Relaxed surfaces of WTa7Si16 (P222)

Miller indices refer to the conventional cell with roughly a = 8.2 Å, b = 4.8 Å, c = 8.7 Å. A slab's termination, or an adsorbate's site, needn't be the most stable one. Unless it was free, the lattice is the bulk crystal's, which may come from another functional.

A (101) slab (32 Si, 14 Ta and 2 W atoms), relaxed in RPBE with the first 32 atoms held:
48
Lattice="4.7923 0 0 0 12.2111 0 0 0 25.917" pbc="T T F"
Si 0.019 2.301 6.258
Si 1.17 5.367 6.274
Si 0.017 8.399 6.292
Si 1.192 11.462 6.274
Ta 3.599 0.148 7.223
Ta 2.397 3.203 7.224
Ta 3.591 6.249 7.236
Ta 2.392 9.287 7.238
Si 1.192 1.039 7.977
Si 0.008 4.077 7.972
Si 1.182 7.127 8.007
Si 0.008 10.196 7.982
Si 3.598 2.216 9.272
Si 2.396 5.259 9.263
Si 3.608 8.301 9.275
Si 2.396 11.367 9.266
Ta 0 0.067 10.188
Ta 1.208 3.125 10.188
W 0 6.173 10.188
Ta 1.208 9.221 10.187
Si 2.396 0.978 11.109
Si 3.608 4.045 11.1
Si 2.396 7.087 11.112
Si 3.598 10.13 11.103
Si 0 2.185 12.328
Si 1.185 5.237 12.305
Si 0 8.286 12.324
Si 1.195 11.339 12.325
Ta 3.584 0.034 13.245
Ta 2.396 3.086 13.24
Ta 3.584 6.139 13.235
Ta 2.396 9.192 13.24
Si 1.216 0.964 14.187
Si 4.763 4.017 14.2
Si 1.218 7.07 14.195
Si 4.768 10.127 14.197
Si 2.377 11.265 15.401
Si 3.577 2.11 15.47
Si 2.398 5.166 15.461
Si 3.587 8.218 15.458
W 4.748 12.168 16.109
Ta 1.191 2.981 16.222
Ta 4.786 6.058 16.212
Ta 1.203 9.132 16.222
Si 2.367 0.797 17.14
Si 3.606 10.056 17.143
Si 3.573 3.901 17.178
Si 2.402 6.963 17.176

A (101) slab (32 Si, 14 Ta and 2 W atoms), relaxed in RPBE with the first 32 atoms held:
48
Lattice="4.7923 0 0 0 12.2111 0 0 0 25.917" pbc="T T F"
Si 3.571 3.897 6.249
Si 2.364 0.794 6.283
Si 2.402 6.954 6.254
Si 3.605 10.044 6.283
Ta 1.188 2.977 7.203
Ta 4.787 6.05 7.216
Ta 1.2 9.123 7.204
W 4.744 12.16 7.305
Si 3.575 2.108 7.951
Si 2.399 5.16 7.966
Si 3.586 8.213 7.967
Si 2.377 11.26 8.016
Si 1.185 0.936 9.242
Si 0 3.988 9.265
Si 1.195 7.045 9.262
Si 0 10.098 9.261
Ta 3.584 0.034 10.172
Ta 2.396 3.086 10.177
Ta 3.584 6.139 10.182
Ta 2.396 9.192 10.177
Si 0 2.185 11.089
Si 1.185 5.237 11.112
Si 0 8.286 11.093
Si 1.195 11.339 11.092
Si 2.396 0.978 12.308
Si 3.608 4.045 12.317
Si 2.396 7.087 12.305
Si 3.598 10.13 12.314
Ta 0 0.067 13.229
Ta 1.208 3.125 13.229
W 0 6.173 13.229
Ta 1.208 9.221 13.23
Si 3.623 2.19 14.183
Si 2.368 5.237 14.179
Si 3.632 8.277 14.162
Si 2.375 11.345 14.185
Si 1.194 1.034 15.448
Si 0.006 4.074 15.449
Si 1.182 7.122 15.414
Si 0.007 10.19 15.439
Ta 3.601 0.14 16.201
Ta 2.396 3.197 16.2
Ta 3.589 6.242 16.185
Ta 2.392 9.279 16.18
Si 1.168 5.363 17.15
Si 0.017 8.392 17.131
Si 0.018 2.296 17.167
Si 1.193 11.453 17.151

A (101) slab with H added as an adsorbate (1 H, 64 Si, 28 Ta and 4 W atoms), relaxed in RPBE with the first 64 atoms held:
97
Lattice="9.5847 0 0 0 12.2111 0 0 0 25.917" pbc="T T F"
Si 3.571 3.897 6.249
Si 8.364 3.897 6.249
Si 2.364 0.794 6.283
Si 7.157 0.794 6.283
Si 2.402 6.954 6.254
Si 7.194 6.954 6.254
Si 3.605 10.044 6.283
Si 8.397 10.044 6.283
Ta 1.188 2.977 7.203
Ta 5.98 2.977 7.203
Ta 4.787 6.05 7.216
Ta 9.579 6.05 7.216
Ta 1.2 9.123 7.204
Ta 5.993 9.123 7.204
W 4.744 12.16 7.305
W 9.537 12.16 7.305
Si 3.575 2.108 7.951
Si 8.367 2.108 7.951
Si 2.399 5.16 7.966
Si 7.191 5.16 7.966
Si 3.586 8.213 7.967
Si 8.378 8.213 7.967
Si 2.377 11.26 8.016
Si 7.17 11.26 8.016
Si 1.185 0.936 9.242
Si 5.977 0.936 9.242
Si 0 3.988 9.265
Si 4.792 3.988 9.265
Si 1.195 7.045 9.262
Si 5.987 7.045 9.262
Si 0 10.098 9.261
Si 4.792 10.098 9.261
Ta 3.584 0.034 10.172
Ta 8.377 0.034 10.172
Ta 2.396 3.086 10.177
Ta 7.189 3.086 10.177
Ta 3.584 6.139 10.182
Ta 8.377 6.139 10.182
Ta 2.396 9.192 10.177
Ta 7.189 9.192 10.177
Si 0 2.185 11.089
Si 4.792 2.185 11.089
Si 1.185 5.237 11.112
Si 5.977 5.237 11.112
Si 0 8.286 11.093
Si 4.792 8.286 11.093
Si 1.195 11.339 11.092
Si 5.987 11.339 11.092
Si 2.396 0.978 12.308
Si 7.189 0.978 12.308
Si 3.608 4.045 12.317
Si 8.4 4.045 12.317
Si 2.396 7.087 12.305
Si 7.189 7.087 12.305
Si 3.598 10.13 12.314
Si 8.39 10.13 12.314
Ta 0 0.067 13.229
Ta 4.792 0.067 13.229
Ta 1.208 3.125 13.229
Ta 6 3.125 13.229
W 0 6.173 13.229
W 4.792 6.173 13.229
Ta 1.208 9.221 13.23
Ta 6 9.221 13.23
Si 3.626 2.191 14.181
Si 8.419 2.195 14.172
Si 2.372 5.237 14.175
Si 7.156 5.236 14.176
Si 3.634 8.276 14.157
Si 8.414 8.262 14.161
Si 7.166 11.339 14.192
Si 2.385 11.353 14.18
Si 5.998 1.026 15.446
Si 0.008 4.087 15.43
Si 4.797 4.083 15.436
Si 1.175 7.107 15.417
Si 5.966 7.116 15.418
Si 4.799 10.182 15.446
Si 9.576 10.172 15.398
Si 1.184 1.041 15.461
Ta 3.619 0.149 16.21
Ta 8.403 0.129 16.224
Ta 2.394 3.194 16.2
Ta 7.186 3.199 16.189
Ta 3.582 6.239 16.192
Ta 8.374 6.235 16.186
Ta 2.392 9.253 16.179
Ta 7.18 9.272 16.178
Si 0.012 8.373 17.126
Si 4.811 8.381 17.139
Si 1.281 11.408 17.065
Si 0.006 2.348 17.159
Si 4.823 2.315 17.159
Si 1.155 5.355 17.157
Si 5.952 5.352 17.153
Si 5.981 11.443 17.167
H 9.473 11.68 17.875

A (101) slab with H added as an adsorbate (1 H, 64 Si, 28 Ta and 4 W atoms), relaxed in RPBE with the first 64 atoms held:
97
Lattice="9.5847 0 0 0 12.2111 0 0 0 25.917" pbc="T T F"
Si 0.019 2.301 6.258
Si 4.812 2.301 6.258
Si 1.17 5.367 6.274
Si 5.962 5.367 6.274
Si 0.017 8.399 6.292
Si 4.809 8.399 6.292
Si 1.192 11.462 6.274
Si 5.984 11.462 6.274
Ta 3.599 0.148 7.223
Ta 8.392 0.148 7.223
Ta 2.397 3.203 7.224
Ta 7.189 3.203 7.224
Ta 3.591 6.249 7.236
Ta 8.383 6.249 7.236
Ta 2.392 9.287 7.238
Ta 7.184 9.287 7.238
Si 1.192 1.039 7.977
Si 5.984 1.039 7.977
Si 0.008 4.077 7.972
Si 4.8 4.077 7.972
Si 1.182 7.127 8.007
Si 5.974 7.127 8.007
Si 0.008 10.196 7.982
Si 4.8 10.196 7.982
Si 3.598 2.216 9.272
Si 8.39 2.216 9.272
Si 2.396 5.259 9.263
Si 7.189 5.259 9.263
Si 3.608 8.301 9.275
Si 8.4 8.301 9.275
Si 2.396 11.367 9.266
Si 7.189 11.367 9.266
Ta 0 0.067 10.188
Ta 4.792 0.067 10.188
Ta 1.208 3.125 10.188
Ta 6 3.125 10.188
W 0 6.173 10.188
W 4.792 6.173 10.188
Ta 1.208 9.221 10.187
Ta 6 9.221 10.187
Si 2.396 0.978 11.109
Si 7.189 0.978 11.109
Si 3.608 4.045 11.1
Si 8.4 4.045 11.1
Si 2.396 7.087 11.112
Si 7.189 7.087 11.112
Si 3.598 10.13 11.103
Si 8.39 10.13 11.103
Si 0 2.185 12.328
Si 4.792 2.185 12.328
Si 1.185 5.237 12.305
Si 5.977 5.237 12.305
Si 0 8.286 12.324
Si 4.792 8.286 12.324
Si 1.195 11.339 12.325
Si 5.987 11.339 12.325
Ta 3.584 0.034 13.245
Ta 8.377 0.034 13.245
Ta 2.396 3.086 13.24
Ta 7.189 3.086 13.24
Ta 3.584 6.139 13.235
Ta 8.377 6.139 13.235
Ta 2.396 9.192 13.24
Ta 7.189 9.192 13.24
Si 1.217 0.956 14.173
Si 6.011 0.962 14.183
Si 4.773 4.01 14.194
Si 9.555 4.024 14.205
Si 1.21 7.087 14.194
Si 6.012 7.072 14.187
Si 4.77 10.128 14.195
Si 9.556 10.129 14.196
Si 2.386 5.185 15.419
Si 2.38 11.256 15.389
Si 7.169 11.261 15.395
Si 3.567 2.105 15.478
Si 8.383 2.121 15.463
Si 7.19 5.175 15.466
Si 3.581 8.238 15.462
Si 8.373 8.229 15.461
W 4.744 12.175 16.106
W 9.541 12.172 16.102
Ta 1.199 2.996 16.242
Ta 6.001 2.974 16.229
Ta 4.788 6.088 16.209
Ta 9.576 6.067 16.208
Ta 1.195 9.138 16.224
Ta 5.989 9.137 16.229
Si 2.352 0.758 17.134
Si 7.18 0.789 17.132
Si 3.665 3.941 17.096
Si 8.363 3.91 17.192
Si 2.398 6.978 17.173
Si 7.197 6.974 17.183
Si 3.595 10.06 17.157
Si 8.393 10.061 17.151
H 2.269 3.668 17.895

A (101) slab with N added as an adsorbate (1 N, 64 Si, 28 Ta and 4 W atoms), relaxed in RPBE with the first 64 atoms held:
97
Lattice="9.5847 0 0 0 12.2111 0 0 0 25.917" pbc="T T F"
Si 3.571 3.897 6.249
Si 8.364 3.897 6.249
Si 2.364 0.794 6.283
Si 7.157 0.794 6.283
Si 2.402 6.954 6.254
Si 7.194 6.954 6.254
Si 3.605 10.044 6.283
Si 8.397 10.044 6.283
Ta 1.188 2.977 7.203
Ta 5.98 2.977 7.203
Ta 4.787 6.05 7.216
Ta 9.579 6.05 7.216
Ta 1.2 9.123 7.204
Ta 5.993 9.123 7.204
W 4.744 12.16 7.305
W 9.537 12.16 7.305
Si 3.575 2.108 7.951
Si 8.367 2.108 7.951
Si 2.399 5.16 7.966
Si 7.191 5.16 7.966
Si 3.586 8.213 7.967
Si 8.378 8.213 7.967
Si 2.377 11.26 8.016
Si 7.17 11.26 8.016
Si 1.185 0.936 9.242
Si 5.977 0.936 9.242
Si 0 3.988 9.265
Si 4.792 3.988 9.265
Si 1.195 7.045 9.262
Si 5.987 7.045 9.262
Si 0 10.098 9.261
Si 4.792 10.098 9.261
Ta 3.584 0.034 10.172
Ta 8.377 0.034 10.172
Ta 2.396 3.086 10.177
Ta 7.189 3.086 10.177
Ta 3.584 6.139 10.182
Ta 8.377 6.139 10.182
Ta 2.396 9.192 10.177
Ta 7.189 9.192 10.177
Si 0 2.185 11.089
Si 4.792 2.185 11.089
Si 1.185 5.237 11.112
Si 5.977 5.237 11.112
Si 0 8.286 11.093
Si 4.792 8.286 11.093
Si 1.195 11.339 11.092
Si 5.987 11.339 11.092
Si 2.396 0.978 12.308
Si 7.189 0.978 12.308
Si 3.608 4.045 12.317
Si 8.4 4.045 12.317
Si 2.396 7.087 12.305
Si 7.189 7.087 12.305
Si 3.598 10.13 12.314
Si 8.39 10.13 12.314
Ta 0 0.067 13.229
Ta 4.792 0.067 13.229
Ta 1.208 3.125 13.229
Ta 6 3.125 13.229
W 0 6.173 13.229
W 4.792 6.173 13.229
Ta 1.208 9.221 13.23
Ta 6 9.221 13.23
Si 3.615 2.176 14.176
Si 8.401 2.187 14.192
Si 2.352 5.255 14.165
Si 7.185 5.257 14.179
Si 3.627 8.281 14.161
Si 8.43 8.297 14.154
Si 2.381 11.344 14.197
Si 7.164 11.346 14.189
Si 4.75 4.125 15.277
Si 1.189 1.027 15.448
Si 0.028 4.093 15.399
Si 1.152 7.124 15.425
Si 5.946 7.122 15.384
Si 5.993 1.068 15.472
Si 0.001 10.165 15.463
Si 4.795 10.173 15.467
Ta 3.615 0.149 16.222
Ta 8.391 0.141 16.199
Ta 2.382 3.201 16.175
Ta 7.205 3.254 16.241
Ta 3.554 6.241 16.189
Ta 2.382 9.27 16.183
Ta 7.179 9.261 16.195
Ta 8.313 6.13 16.327
Si 0.007 2.316 17.144
Si 4.749 2.399 17.185
Si 1.189 5.359 17.165
Si 0.001 8.372 17.176
Si 4.816 8.353 17.156
Si 1.201 11.456 17.154
Si 5.999 11.46 17.153
Si 5.402 4.888 17.501
N 7.149 5.021 17.513

A (101) slab with N added as an adsorbate (1 N, 64 Si, 28 Ta and 4 W atoms), relaxed in RPBE with the first 64 atoms held:
97
Lattice="9.5847 0 0 0 12.2111 0 0 0 25.917" pbc="T T F"
Si 0.019 2.301 6.258
Si 4.812 2.301 6.258
Si 1.17 5.367 6.274
Si 5.962 5.367 6.274
Si 0.017 8.399 6.292
Si 4.809 8.399 6.292
Si 1.192 11.462 6.274
Si 5.984 11.462 6.274
Ta 3.599 0.148 7.223
Ta 8.392 0.148 7.223
Ta 2.397 3.203 7.224
Ta 7.189 3.203 7.224
Ta 3.591 6.249 7.236
Ta 8.383 6.249 7.236
Ta 2.392 9.287 7.238
Ta 7.184 9.287 7.238
Si 1.192 1.039 7.977
Si 5.984 1.039 7.977
Si 0.008 4.077 7.972
Si 4.8 4.077 7.972
Si 1.182 7.127 8.007
Si 5.974 7.127 8.007
Si 0.008 10.196 7.982
Si 4.8 10.196 7.982
Si 3.598 2.216 9.272
Si 8.39 2.216 9.272
Si 2.396 5.259 9.263
Si 7.189 5.259 9.263
Si 3.608 8.301 9.275
Si 8.4 8.301 9.275
Si 2.396 11.367 9.266
Si 7.189 11.367 9.266
Ta 0 0.067 10.188
Ta 4.792 0.067 10.188
Ta 1.208 3.125 10.188
Ta 6 3.125 10.188
W 0 6.173 10.188
W 4.792 6.173 10.188
Ta 1.208 9.221 10.187
Ta 6 9.221 10.187
Si 2.396 0.978 11.109
Si 7.189 0.978 11.109
Si 3.608 4.045 11.1
Si 8.4 4.045 11.1
Si 2.396 7.087 11.112
Si 7.189 7.087 11.112
Si 3.598 10.13 11.103
Si 8.39 10.13 11.103
Si 0 2.185 12.328
Si 4.792 2.185 12.328
Si 1.185 5.237 12.305
Si 5.977 5.237 12.305
Si 0 8.286 12.324
Si 4.792 8.286 12.324
Si 1.195 11.339 12.325
Si 5.987 11.339 12.325
Ta 3.584 0.034 13.245
Ta 8.377 0.034 13.245
Ta 2.396 3.086 13.24
Ta 7.189 3.086 13.24
Ta 3.584 6.139 13.235
Ta 8.377 6.139 13.235
Ta 2.396 9.192 13.24
Ta 7.189 9.192 13.24
Si 6.008 0.943 14.171
Si 1.21 0.958 14.186
Si 4.787 3.993 14.195
Si 9.544 4.006 14.191
Si 1.209 7.081 14.187
Si 5.996 7.07 14.2
Si 4.765 10.123 14.197
Si 9.566 10.129 14.21
Si 2.351 5.131 15.302
Si 3.553 2.106 15.428
Si 7.215 5.161 15.418
Si 2.376 11.285 15.435
Si 7.167 11.292 15.428
Si 8.342 2.11 15.487
Si 3.593 8.185 15.485
Si 8.378 8.225 15.455
W 4.751 12.188 16.125
W 9.533 12.172 16.108
Ta 1.163 2.99 16.223
Ta 9.568 6.055 16.192
Ta 1.22 9.126 16.248
Ta 5.995 9.129 16.214
Ta 4.805 5.997 16.251
Ta 5.915 3.109 16.361
Si 8.41 10.046 17.145
Si 3.627 10.052 17.148
Si 7.14 0.819 17.194
Si 2.391 0.853 17.168
Si 8.39 3.909 17.189
Si 2.351 6.864 17.216
Si 7.192 6.954 17.162
N 4.742 4.234 17.531
Si 2.992 4.394 17.541

A (101) slab (64 Si, 28 Ta and 4 W atoms), relaxed in RPBE with the first 64 atoms held:
96
Lattice="9.5847 0 0 0 12.2111 0 0 0 25.917" pbc="T T F"
Si 3.571 3.897 6.249
Si 8.364 3.897 6.249
Si 2.364 0.794 6.283
Si 7.157 0.794 6.283
Si 2.402 6.954 6.254
Si 7.194 6.954 6.254
Si 3.605 10.044 6.283
Si 8.397 10.044 6.283
Ta 1.188 2.977 7.203
Ta 5.98 2.977 7.203
Ta 4.787 6.05 7.216
Ta 9.579 6.05 7.216
Ta 1.2 9.123 7.204
Ta 5.993 9.123 7.204
W 4.744 12.16 7.305
W 9.537 12.16 7.305
Si 3.575 2.108 7.951
Si 8.367 2.108 7.951
Si 2.399 5.16 7.966
Si 7.191 5.16 7.966
Si 3.586 8.213 7.967
Si 8.378 8.213 7.967
Si 2.377 11.26 8.016
Si 7.17 11.26 8.016
Si 1.185 0.936 9.242
Si 5.977 0.936 9.242
Si 0 3.988 9.265
Si 4.792 3.988 9.265
Si 1.195 7.045 9.262
Si 5.987 7.045 9.262
Si 0 10.098 9.261
Si 4.792 10.098 9.261
Ta 3.584 0.034 10.172
Ta 8.377 0.034 10.172
Ta 2.396 3.086 10.177
Ta 7.189 3.086 10.177
Ta 3.584 6.139 10.182
Ta 8.377 6.139 10.182
Ta 2.396 9.192 10.177
Ta 7.189 9.192 10.177
Si 0 2.185 11.089
Si 4.792 2.185 11.089
Si 1.185 5.237 11.112
Si 5.977 5.237 11.112
Si 0 8.286 11.093
Si 4.792 8.286 11.093
Si 1.195 11.339 11.092
Si 5.987 11.339 11.092
Si 2.396 0.978 12.308
Si 7.189 0.978 12.308
Si 3.608 4.045 12.317
Si 8.4 4.045 12.317
Si 2.396 7.087 12.305
Si 7.189 7.087 12.305
Si 3.598 10.13 12.314
Si 8.39 10.13 12.314
Ta 0 0.067 13.229
Ta 4.792 0.067 13.229
Ta 1.208 3.125 13.229
Ta 6 3.125 13.229
W 0 6.173 13.229
W 4.792 6.173 13.229
Ta 1.208 9.221 13.23
Ta 6 9.221 13.23
Si 3.624 2.19 14.184
Si 8.416 2.189 14.184
Si 2.368 5.238 14.18
Si 7.159 5.238 14.179
Si 3.631 8.278 14.162
Si 8.424 8.277 14.163
Si 2.375 11.346 14.185
Si 7.167 11.345 14.186
Si 1.193 1.034 15.449
Si 5.985 1.034 15.45
Si 0.005 4.076 15.448
Si 4.798 4.076 15.45
Si 1.181 7.123 15.417
Si 5.973 7.123 15.417
Si 0.006 10.192 15.439
Si 4.798 10.191 15.44
Ta 3.6 0.142 16.202
Ta 8.393 0.141 16.203
Ta 2.395 3.199 16.201
Ta 7.187 3.199 16.199
Ta 3.588 6.244 16.186
Ta 8.38 6.244 16.184
Ta 2.392 9.28 16.182
Ta 7.184 9.281 16.182
Si 0.017 8.394 17.132
Si 4.811 8.394 17.133
Si 0.019 2.299 17.167
Si 4.81 2.298 17.168
Si 1.165 5.362 17.152
Si 5.957 5.364 17.151
Si 1.19 11.453 17.154
Si 5.981 11.453 17.154
